Relaxed structures from a DFT study of Ga on Ni's site at the antiphase boundary on (110) in NiAl (Pm-3m)

They can include metastable forms and reference structures, such as a clean host or a free molecule. Learned potentials proposed many of the starting structures, and made any amorphous part.

A guest at one site (Al72GaNi71), relaxed in r2SCAN:
144
Lattice="0 8.1003 0 -8.5917 0 0 -1.4319 -2.842 24.3886" pbc="T T T"
Al -7.166 0.417 0.949
Al -4.301 0.416 0.948
Al -1.436 0.417 0.949
Ni -8.597 6.491 0.95
Ni -8.597 2.445 0.95
Ni -5.733 2.442 0.953
Ni -2.869 2.44 0.953
Al -7.164 4.467 0.952
Al -4.3 4.467 0.952
Al -1.438 4.466 0.952
Ni -5.734 6.493 0.952
Ni -2.868 6.492 0.952
Ni -8.597 0.412 2.974
Ni -5.735 0.407 2.97
Ni -2.867 0.408 2.97
Al -7.166 2.435 2.974
Al -4.301 2.436 2.972
Al -1.436 2.435 2.973
Ni -8.597 4.459 2.974
Ni -5.734 4.459 2.977
Ni -2.868 4.459 2.978
Al -7.169 6.486 2.973
Al -4.301 6.484 2.97
Al -1.434 6.486 2.973
Al -7.17 0.408 4.998
Al -4.301 0.41 4.982
Al -1.432 0.408 4.998
Ni -8.597 2.435 4.999
Ni -5.733 2.433 4.993
Ni -2.87 2.434 4.993
Al -7.162 4.459 4.995
Al -4.302 4.459 5.002
Al -1.44 4.459 4.995
Ni -8.598 6.477 5.003
Ni -5.735 6.484 4.987
Ni -2.868 6.485 4.988
Ni -8.598 0.418 7.043
Ni -5.717 0.415 6.995
Ni -2.888 0.415 6.995
Al -7.16 2.434 7.019
Al -4.302 2.439 7.022
Al -1.442 2.434 7.018
Ni -8.598 4.457 7.006
Ni -5.742 4.466 7.025
Ni -2.862 4.465 7.025
Al -7.169 6.484 7.022
Al -4.301 6.48 7.01
Al -1.434 6.484 7.022
Al -7.133 0.39 9.004
Al -1.471 0.39 9.003
Ni -8.597 2.427 9.041
Al -7.16 4.44 9.046
Al -4.301 4.433 9.042
Al -1.442 4.44 9.046
Ni -5.723 6.467 9.033
Ni -2.879 6.467 9.034
Al -4.301 0.387 9.054
Ni -5.733 2.402 9.06
Ni -2.87 2.401 9.059
Ni -8.597 6.479 9.083
Al -4.301 2.374 11.043
Al -7.136 2.487 11.037
Al -1.466 2.487 11.037
Al -7.088 6.349 11.026
Al -1.514 6.349 11.026
Al -4.301 6.493 11.03
Ni -5.773 0.386 11.062
Ni -2.828 0.386 11.063
Ni -8.597 4.436 11.058
Ni -5.662 4.424 11.078
Ni -2.939 4.423 11.08
Ga -8.597 0.3 11.248
Ni -7.185 -0.371 13.18
Ni -4.301 -0.352 13.185
Ni -1.416 -0.371 13.18
Al -5.742 1.651 13.238
Al -2.858 1.651 13.238
Ni -7.149 3.704 13.197
Ni -4.302 3.661 13.208
Ni -1.452 3.704 13.198
Al -8.596 5.695 13.236
Al -5.713 5.706 13.246
Al -2.887 5.706 13.246
Al -8.596 1.749 13.346
Al -8.596 -0.368 15.212
Al -5.729 -0.368 15.207
Al -2.871 -0.368 15.206
Ni -4.3 1.657 15.221
Al -8.596 3.697 15.23
Al -5.73 3.682 15.216
Al -2.87 3.682 15.215
Ni -7.157 5.709 15.228
Ni -4.3 5.712 15.231
Ni -1.443 5.708 15.227
Ni -7.145 1.656 15.251
Ni -1.456 1.655 15.252
Ni -7.161 -0.391 17.235
Ni -4.299 -0.396 17.239
Ni -1.438 -0.391 17.235
Ni -7.157 3.662 17.248
Ni -4.299 3.659 17.245
Ni -1.441 3.662 17.248
Al -8.596 5.69 17.249
Al -8.596 1.64 17.256
Al -5.726 1.636 17.259
Al -2.875 1.637 17.259
Al -5.732 5.689 17.253
Al -2.869 5.689 17.252
Al -8.596 -0.387 19.265
Al -5.732 -0.389 19.266
Al -2.868 -0.389 19.267
Ni -7.163 1.637 19.278
Ni -4.3 1.636 19.283
Ni -1.437 1.638 19.277
Al -8.596 3.662 19.27
Al -5.731 3.662 19.272
Al -2.869 3.662 19.272
Ni -7.165 5.688 19.272
Ni -4.3 5.687 19.277
Ni -1.435 5.688 19.271
Al -8.597 -2.415 21.292
Al -5.734 -2.414 21.294
Al -2.867 -2.414 21.293
Ni -7.165 -0.389 21.29
Ni -4.3 -0.387 21.292
Ni -1.436 -0.389 21.291
Al -8.596 1.635 21.296
Al -5.734 1.635 21.298
Al -2.867 1.635 21.298
Ni -7.165 3.662 21.296
Ni -4.301 3.664 21.294
Ni -1.435 3.661 21.296
Ni -7.165 -2.421 23.313
Ni -4.3 -2.42 23.312
Ni -1.437 -2.421 23.312
Al -8.596 -0.395 23.316
Al -5.733 -0.395 23.316
Al -2.869 -0.395 23.316
Ni -7.165 1.631 23.318
Ni -4.301 1.631 23.316
Ni -1.436 1.628 23.318
Al -8.596 3.655 23.317
Al -5.732 3.655 23.318
Al -2.869 3.655 23.317

A guest at one site (Al72GaNi71), relaxed in r2SCAN:
144
Lattice="0 8.1003 0 -8.5917 0 0 -1.4319 -2.842 24.3886" pbc="T T T"
Al -7.167 0.417 0.949
Al -4.301 0.416 0.945
Al -1.435 0.417 0.948
Ni -8.597 2.442 0.939
Ni -5.736 2.442 0.94
Ni -2.866 2.442 0.94
Al -7.167 4.467 0.95
Al -4.301 4.468 0.946
Al -1.434 4.467 0.95
Ni -8.597 6.493 0.952
Ni -5.734 6.492 0.955
Ni -2.868 6.492 0.955
Al -4.301 2.441 2.945
Ni -8.597 0.415 2.98
Ni -5.734 0.415 2.971
Ni -2.868 0.415 2.971
Al -7.169 2.442 2.963
Al -1.433 2.442 2.963
Ni -8.597 4.47 2.983
Ni -5.733 4.465 2.972
Ni -2.869 4.466 2.972
Al -7.165 6.492 2.971
Al -4.301 6.491 2.975
Al -1.437 6.492 2.971
Al -7.163 0.417 4.996
Al -4.301 0.414 4.996
Al -1.44 0.417 4.996
Ni -8.598 2.442 4.99
Ni -5.708 2.443 4.953
Ni -2.895 2.443 4.953
Al -7.163 4.471 4.998
Al -4.301 4.475 4.997
Al -1.439 4.471 4.998
Ni -8.597 6.491 4.996
Ni -5.738 6.494 4.996
Ni -2.864 6.494 4.996
Al -7.112 2.451 6.942
Al -1.491 2.45 6.942
Ni -8.598 0.431 7.027
Ni -5.727 0.43 7.026
Ni -2.877 0.429 7.026
Al -4.301 2.449 7.023
Ni -8.598 4.472 7.039
Ni -5.726 4.481 7.027
Ni -2.878 4.48 7.027
Al -7.164 6.499 7.019
Al -4.301 6.501 7.014
Al -1.439 6.499 7.019
Al -7.111 0.336 9.059
Al -1.492 0.335 9.059
Al -4.301 0.434 9.062
Ga -8.597 2.44 9.051
Ni -5.769 2.434 9.054
Ni -2.833 2.435 9.054
Al -4.301 4.435 9.062
Al -7.11 4.536 9.061
Al -1.493 4.536 9.061
Ni -8.597 6.487 9.054
Ni -5.683 6.486 9.06
Ni -2.92 6.486 9.061
Al -4.302 2.436 11.036
Al -7.164 6.486 11.049
Al -1.438 6.487 11.049
Ni -8.596 0.419 11.055
Ni -5.722 0.405 11.083
Ni -2.879 0.405 11.084
Al -7.106 2.431 11.122
Al -1.497 2.43 11.122
Ni -8.596 4.44 11.061
Ni -5.729 4.456 11.077
Ni -2.872 4.456 11.078
Al -4.302 6.481 11.058
Ni -7.164 -0.374 13.204
Ni -4.301 -0.383 13.208
Ni -1.438 -0.373 13.204
Al -8.595 1.639 13.247
Ni -7.162 3.676 13.218
Ni -4.301 3.678 13.203
Ni -1.439 3.676 13.218
Al -8.596 5.692 13.239
Al -5.735 5.691 13.243
Al -2.864 5.692 13.243
Al -5.717 1.636 13.266
Al -2.884 1.636 13.266
Al -8.596 -0.385 15.211
Al -5.734 -0.387 15.216
Al -2.866 -0.387 15.215
Ni -7.165 1.643 15.233
Ni -4.3 1.637 15.243
Ni -1.435 1.642 15.232
Al -8.596 3.667 15.218
Al -5.729 3.666 15.217
Al -2.871 3.666 15.217
Ni -7.165 5.692 15.227
Ni -4.3 5.692 15.225
Ni -1.435 5.692 15.228
Ni -7.165 -0.414 17.239
Ni -4.299 -0.415 17.239
Ni -1.434 -0.415 17.237
Ni -7.163 3.637 17.241
Ni -4.299 3.636 17.244
Ni -1.435 3.636 17.24
Al -8.596 1.618 17.254
Al -5.733 1.617 17.256
Al -2.867 1.617 17.256
Al -8.596 5.667 17.252
Al -5.732 5.667 17.251
Al -2.868 5.667 17.251
Al -8.596 -0.405 19.265
Al -5.733 -0.405 19.265
Al -2.868 -0.404 19.264
Ni -7.165 1.619 19.276
Ni -4.3 1.621 19.278
Ni -1.435 1.62 19.276
Al -8.596 3.646 19.268
Al -5.732 3.646 19.269
Al -2.867 3.646 19.269
Ni -7.164 5.671 19.274
Ni -4.3 5.672 19.273
Ni -1.436 5.672 19.274
Al -8.596 -2.423 21.291
Al -5.732 -2.423 21.292
Al -2.869 -2.423 21.291
Ni -7.165 -0.396 21.289
Ni -4.301 -0.396 21.288
Ni -1.437 -0.396 21.289
Al -8.596 1.628 21.293
Al -5.733 1.628 21.294
Al -2.869 1.628 21.293
Ni -7.164 3.654 21.294
Ni -4.301 3.654 21.294
Ni -1.437 3.655 21.297
Ni -7.165 -2.424 23.311
Ni -4.3 -2.425 23.311
Ni -1.437 -2.426 23.309
Al -8.597 -0.399 23.31
Al -5.733 -0.4 23.311
Al -2.868 -0.4 23.31
Ni -7.165 1.625 23.312
Ni -4.299 1.624 23.313
Ni -1.437 1.625 23.311
Al -8.596 3.65 23.317
Al -5.732 3.651 23.317
Al -2.869 3.65 23.317

A guest at one site (Al72GaNi71), relaxed in r2SCAN:
144
Lattice="0 8.1003 0 -8.5917 0 0 -1.4319 -2.842 24.3886" pbc="T T T"
Al -7.167 0.418 0.939
Al -4.301 0.419 0.922
Al -1.435 0.418 0.939
Ni -5.734 2.444 0.947
Ni -2.868 2.445 0.947
Al -7.166 4.468 0.948
Al -4.301 4.468 0.95
Al -1.435 4.468 0.948
Ni -5.733 6.493 0.946
Ni -2.869 6.493 0.946
Ni -8.597 2.444 0.954
Ni -8.597 6.495 0.951
Ni -5.709 0.415 2.935
Ni -2.893 0.415 2.935
Ni -8.597 0.416 2.967
Al -7.166 2.445 2.971
Al -4.301 2.447 2.968
Al -1.436 2.444 2.971
Ni -8.597 4.47 2.979
Ni -5.739 4.465 2.978
Ni -2.863 4.465 2.978
Al -7.164 6.49 2.968
Al -4.301 6.486 2.967
Al -1.438 6.49 2.968
Al -7.109 0.417 4.919
Al -1.493 0.417 4.92
Al -4.301 0.42 5.004
Ni -8.597 2.426 5.018
Ni -5.727 2.444 4.993
Ni -2.876 2.443 4.993
Al -7.164 4.47 4.999
Al -4.301 4.469 4.993
Al -1.438 4.469 4.999
Ni -8.598 6.503 5.006
Ni -5.726 6.494 4.993
Ni -2.876 6.493 4.993
Ga -8.597 0.433 7.031
Ni -5.771 0.431 7.034
Ni -2.834 0.431 7.034
Al -4.301 2.422 7.027
Al -7.108 2.531 7.028
Al -1.495 2.53 7.027
Ni -8.598 4.479 7.035
Ni -5.676 4.483 7.038
Ni -2.928 4.482 7.04
Al -7.113 6.423 7.026
Al -1.49 6.423 7.025
Al -4.301 6.529 7.025
Ni -8.597 2.414 9.04
Ni -8.597 6.494 9.043
Al -7.109 0.403 9.15
Al -4.301 0.405 9.065
Al -1.494 0.403 9.15
Ni -5.728 2.429 9.059
Ni -2.875 2.429 9.06
Al -7.167 4.455 9.074
Al -4.301 4.453 9.084
Al -1.436 4.455 9.075
Ni -5.726 6.479 9.059
Ni -2.877 6.479 9.058
Al -7.167 2.431 11.047
Al -4.302 2.436 11.048
Al -1.436 2.432 11.047
Al -7.168 6.476 11.046
Al -4.301 6.467 11.048
Al -1.435 6.476 11.046
Ni -8.596 0.399 11.085
Ni -5.704 0.393 11.115
Ni -2.897 0.393 11.116
Ni -8.597 4.449 11.083
Ni -5.743 4.448 11.081
Ni -2.86 4.448 11.08
Ni -7.169 -0.376 13.207
Ni -4.301 -0.385 13.218
Ni -1.433 -0.376 13.207
Al -8.596 1.645 13.241
Al -5.729 1.644 13.247
Al -2.871 1.644 13.247
Ni -7.163 3.673 13.205
Ni -4.301 3.68 13.203
Ni -1.439 3.674 13.204
Al -8.596 5.691 13.24
Al -5.735 5.695 13.242
Al -2.865 5.694 13.241
Al -8.596 -0.382 15.213
Al -5.734 -0.383 15.214
Al -2.866 -0.383 15.213
Ni -7.165 1.644 15.225
Ni -4.3 1.642 15.232
Ni -1.436 1.643 15.225
Al -8.596 3.667 15.21
Al -5.732 3.668 15.21
Al -2.868 3.668 15.21
Ni -7.166 5.693 15.226
Ni -4.3 5.693 15.223
Ni -1.434 5.693 15.225
Ni -7.164 -0.413 17.237
Ni -4.299 -0.411 17.238
Ni -1.435 -0.413 17.236
Ni -7.164 3.638 17.235
Ni -4.299 3.64 17.233
Ni -1.435 3.639 17.234
Al -8.596 5.669 17.248
Al -5.732 5.67 17.247
Al -2.868 5.67 17.246
Al -8.596 1.619 17.25
Al -5.733 1.62 17.251
Al -2.867 1.62 17.251
Al -8.596 -0.401 19.263
Al -5.732 -0.402 19.264
Al -2.868 -0.401 19.263
Ni -7.164 1.623 19.274
Ni -4.3 1.623 19.274
Ni -1.436 1.624 19.276
Al -8.596 3.648 19.262
Al -5.732 3.648 19.262
Al -2.868 3.648 19.262
Ni -7.164 5.673 19.269
Ni -4.3 5.673 19.267
Ni -1.436 5.674 19.269
Al -8.597 -2.421 21.285
Al -5.732 -2.422 21.285
Al -2.869 -2.422 21.284
Ni -7.165 -0.395 21.288
Ni -4.3 -0.395 21.289
Ni -1.437 -0.395 21.288
Al -8.596 1.629 21.292
Al -5.732 1.629 21.292
Al -2.869 1.629 21.292
Ni -7.165 3.656 21.287
Ni -4.3 3.655 21.287
Ni -1.437 3.656 21.287
Ni -7.167 -2.423 23.299
Ni -4.298 -2.423 23.299
Ni -1.437 -2.425 23.299
Al -8.598 -0.398 23.313
Al -5.733 -0.397 23.31
Al -2.867 -0.398 23.313
Ni -7.166 1.626 23.314
Ni -4.299 1.626 23.315
Ni -1.436 1.625 23.312
Al -8.598 3.651 23.312
Al -5.733 3.651 23.309
Al -2.867 3.651 23.312

A guest at one site (Al72GaNi71), relaxed in r2SCAN:
144
Lattice="0 8.1003 0 -8.5917 0 0 -1.4319 -2.842 24.3886" pbc="T T T"
Al -7.109 0.419 0.868
Al -1.492 0.419 0.868
Al -7.164 4.47 0.944
Al -4.301 4.469 0.937
Al -1.437 4.469 0.945
Ni -5.726 6.494 0.95
Ni -2.876 6.494 0.949
Al -4.301 0.419 0.95
Ni -8.596 2.434 0.966
Ni -5.727 2.446 0.951
Ni -2.875 2.445 0.951
Ni -8.597 6.506 0.966
Ga -8.597 0.417 2.986
Ni -5.77 0.416 2.982
Ni -2.833 0.416 2.981
Al -4.301 2.416 2.978
Al -7.11 2.522 2.979
Al -1.491 2.521 2.978
Ni -8.597 4.467 2.98
Ni -5.678 4.467 2.98
Ni -2.924 4.466 2.981
Al -7.11 6.414 2.977
Al -1.492 6.414 2.976
Al -4.301 6.52 2.978
Al -4.302 0.423 5.012
Ni -8.597 2.433 4.987
Ni -5.725 2.449 5.005
Ni -2.878 2.448 5.005
Al -7.166 4.473 5.016
Al -4.301 4.474 5.024
Al -1.437 4.473 5.016
Ni -8.598 6.512 4.984
Ni -5.727 6.498 5.003
Ni -2.875 6.497 5.003
Al -7.108 0.424 5.098
Al -1.496 0.424 5.097
Al -7.165 2.454 7.034
Al -4.301 2.458 7.036
Al -1.438 2.454 7.034
Ni -8.598 4.483 7.044
Ni -5.742 4.484 7.041
Ni -2.863 4.484 7.041
Al -7.166 6.5 7.033
Al -4.301 6.497 7.034
Al -1.438 6.5 7.032
Ni -8.598 0.434 7.052
Ni -5.709 0.433 7.088
Ni -2.895 0.434 7.087
Al -7.168 0.405 9.08
Al -4.301 0.404 9.099
Al -1.435 0.405 9.08
Ni -8.598 2.43 9.055
Ni -5.734 2.43 9.062
Ni -2.869 2.43 9.062
Al -7.166 4.454 9.072
Al -4.301 4.455 9.068
Al -1.437 4.455 9.072
Ni -8.597 6.48 9.053
Ni -5.735 6.478 9.059
Ni -2.869 6.48 9.059
Al -7.167 2.428 11.044
Al -4.301 2.429 11.046
Al -1.436 2.428 11.044
Al -7.167 6.477 11.042
Al -4.302 6.476 11.044
Al -1.436 6.477 11.041
Ni -8.596 0.395 11.086
Ni -5.735 0.396 11.089
Ni -2.866 0.396 11.089
Ni -8.597 4.446 11.076
Ni -5.733 4.447 11.074
Ni -2.868 4.447 11.075
Ni -7.165 -0.38 13.202
Ni -4.301 -0.38 13.202
Ni -1.436 -0.379 13.201
Al -8.596 1.641 13.238
Al -5.732 1.642 13.239
Al -2.868 1.642 13.239
Ni -7.164 3.673 13.199
Ni -4.301 3.675 13.199
Ni -1.436 3.673 13.199
Al -8.596 5.691 13.233
Al -5.733 5.691 13.233
Al -2.867 5.691 13.233
Al -8.595 -0.386 15.205
Al -5.732 -0.385 15.206
Al -2.868 -0.385 15.205
Ni -7.164 1.64 15.222
Ni -4.3 1.64 15.222
Ni -1.436 1.64 15.223
Al -8.596 3.664 15.204
Al -5.732 3.664 15.205
Al -2.869 3.664 15.204
Ni -7.164 5.69 15.217
Ni -4.3 5.69 15.216
Ni -1.436 5.69 15.216
Ni -7.164 -0.414 17.23
Ni -4.299 -0.415 17.23
Ni -1.435 -0.413 17.228
Al -8.595 1.618 17.246
Al -5.732 1.618 17.245
Al -2.869 1.618 17.245
Ni -7.164 3.638 17.229
Ni -4.299 3.637 17.229
Ni -1.436 3.637 17.227
Al -8.597 5.668 17.238
Al -5.732 5.668 17.238
Al -2.867 5.668 17.238
Al -8.597 -0.403 19.258
Al -5.732 -0.402 19.255
Al -2.866 -0.403 19.258
Ni -7.165 1.623 19.271
Ni -4.299 1.622 19.272
Ni -1.436 1.623 19.27
Al -8.598 3.647 19.257
Al -5.732 3.646 19.255
Al -2.866 3.647 19.257
Ni -7.167 5.672 19.256
Ni -4.297 5.672 19.256
Ni -1.436 5.673 19.257
Al -8.599 -2.423 21.277
Al -5.733 -2.422 21.26
Al -2.866 -2.422 21.277
Ni -7.165 -0.395 21.281
Ni -4.3 -0.394 21.281
Ni -1.436 -0.394 21.29
Al -8.596 1.628 21.286
Al -5.733 1.628 21.289
Al -2.868 1.628 21.286
Ni -7.165 3.654 21.281
Ni -4.3 3.654 21.281
Ni -1.436 3.653 21.289
Ni -7.14 -2.424 23.268
Ni -4.325 -2.424 23.267
Ni -1.437 -2.424 23.301
Al -8.595 -0.397 23.309
Al -5.733 -0.393 23.308
Al -2.869 -0.397 23.309
Ni -7.171 1.627 23.311
Ni -4.293 1.627 23.311
Ni -1.437 1.625 23.308
Al -5.733 3.647 23.307
Al -8.596 3.65 23.309
Al -2.869 3.651 23.309

A guest at one site (Al72GaNi71), relaxed in r2SCAN:
144
Lattice="0 8.1003 0 -8.5917 0 0 -1.4319 -2.842 24.3886" pbc="T T T"
Al -7.11 0.341 0.952
Al -1.492 0.341 0.952
Al -4.301 0.446 0.953
Ga -8.596 2.445 0.955
Ni -5.77 2.444 0.956
Ni -2.833 2.444 0.956
Al -4.301 4.441 0.953
Al -7.109 4.548 0.954
Al -1.493 4.547 0.954
Ni -8.597 6.494 0.956
Ni -5.677 6.495 0.957
Ni -2.925 6.495 0.957
Ni -8.597 0.431 2.967
Ni -5.727 0.415 2.985
Ni -2.875 0.415 2.985
Al -4.301 2.442 2.981
Ni -8.597 4.453 2.967
Ni -5.726 4.467 2.986
Ni -2.876 4.466 2.986
Al -7.165 6.493 2.987
Al -4.301 6.493 2.995
Al -1.437 6.493 2.987
Al -7.108 2.443 3.066
Al -1.494 2.443 3.066
Al -7.165 0.421 5.016
Al -4.301 0.418 5.018
Al -1.438 0.421 5.016
Ni -8.597 2.446 5.012
Ni -5.708 2.449 5.047
Ni -2.895 2.448 5.046
Al -7.165 4.475 5.016
Al -4.301 4.479 5.018
Al -1.438 4.475 5.016
Ni -8.597 6.496 5.005
Ni -5.741 6.498 5.003
Ni -2.862 6.498 5.003
Ni -8.598 0.433 7.04
Ni -5.735 0.432 7.048
Ni -2.869 0.433 7.048
Al -7.168 2.452 7.039
Al -1.435 2.453 7.039
Ni -8.598 4.484 7.04
Ni -5.735 4.485 7.048
Ni -2.869 4.485 7.048
Al -7.167 6.502 7.031
Al -4.301 6.503 7.029
Al -1.437 6.503 7.031
Al -4.301 2.452 7.057
Al -7.167 0.405 9.07
Al -4.302 0.405 9.072
Al -1.436 0.405 9.07
Ni -8.598 2.431 9.064
Ni -5.737 2.43 9.065
Ni -2.867 2.43 9.065
Al -7.167 4.455 9.071
Al -4.301 4.456 9.074
Al -1.436 4.456 9.071
Ni -8.597 6.481 9.054
Ni -5.735 6.48 9.052
Ni -2.868 6.48 9.053
Al -7.166 2.429 11.045
Al -4.302 2.428 11.044
Al -1.437 2.429 11.045
Al -7.165 6.478 11.039
Al -4.302 6.478 11.038
Al -1.437 6.479 11.039
Ni -8.596 0.398 11.077
Ni -5.734 0.398 11.075
Ni -2.868 0.398 11.075
Ni -8.597 4.446 11.078
Ni -5.734 4.447 11.077
Ni -2.868 4.447 11.077
Ni -7.165 -0.378 13.194
Ni -4.301 -0.377 13.193
Ni -1.437 -0.378 13.194
Al -8.595 1.642 13.234
Al -5.732 1.642 13.235
Al -2.868 1.642 13.234
Ni -7.164 3.672 13.201
Ni -4.301 3.672 13.199
Ni -1.436 3.672 13.202
Al -8.596 5.691 13.231
Al -5.732 5.691 13.232
Al -2.869 5.691 13.231
Al -8.597 -0.386 15.198
Al -5.732 -0.386 15.198
Al -2.868 -0.386 15.197
Ni -7.164 1.639 15.218
Ni -4.299 1.639 15.218
Ni -1.436 1.64 15.217
Al -8.596 3.664 15.205
Al -5.732 3.665 15.205
Al -2.869 3.665 15.205
Ni -7.164 5.691 15.215
Ni -4.299 5.69 15.215
Ni -1.436 5.69 15.214
Ni -7.166 -0.414 17.216
Ni -4.297 -0.414 17.217
Ni -1.435 -0.415 17.217
Al -8.598 1.617 17.241
Al -5.732 1.619 17.238
Al -2.866 1.617 17.241
Ni -7.165 3.636 17.232
Ni -4.298 3.636 17.233
Ni -1.435 3.636 17.23
Al -8.597 5.667 17.24
Al -5.732 5.666 17.237
Al -2.867 5.667 17.24
Al -8.598 -0.403 19.248
Al -5.732 -0.404 19.231
Al -2.866 -0.403 19.248
Ni -7.164 1.622 19.262
Ni -4.3 1.623 19.262
Ni -1.436 1.623 19.271
Al -8.597 3.647 19.257
Al -5.732 3.647 19.26
Al -2.867 3.647 19.257
Ni -7.165 5.671 19.262
Ni -4.299 5.671 19.262
Ni -1.436 5.673 19.269
Ni -7.14 -0.395 21.244
Ni -4.325 -0.395 21.244
Al -8.596 -2.424 21.283
Al -5.733 -2.428 21.282
Al -2.869 -2.424 21.283
Ni -1.437 -0.396 21.277
Al -8.596 1.63 21.285
Al -5.733 1.634 21.283
Al -2.869 1.63 21.284
Ni -7.171 3.655 21.287
Ni -4.294 3.655 21.287
Ni -1.436 3.655 21.286
Al -8.54 -0.399 23.23
Al -2.925 -0.399 23.23
Ni -7.157 -2.424 23.308
Ni -4.307 -2.425 23.308
Ni -1.436 -2.413 23.323
Al -5.733 -0.398 23.314
Ni -7.158 1.627 23.309
Ni -4.307 1.627 23.309
Ni -1.437 1.612 23.328
Al -8.596 3.652 23.309
Al -5.733 3.652 23.302
Al -2.868 3.652 23.309
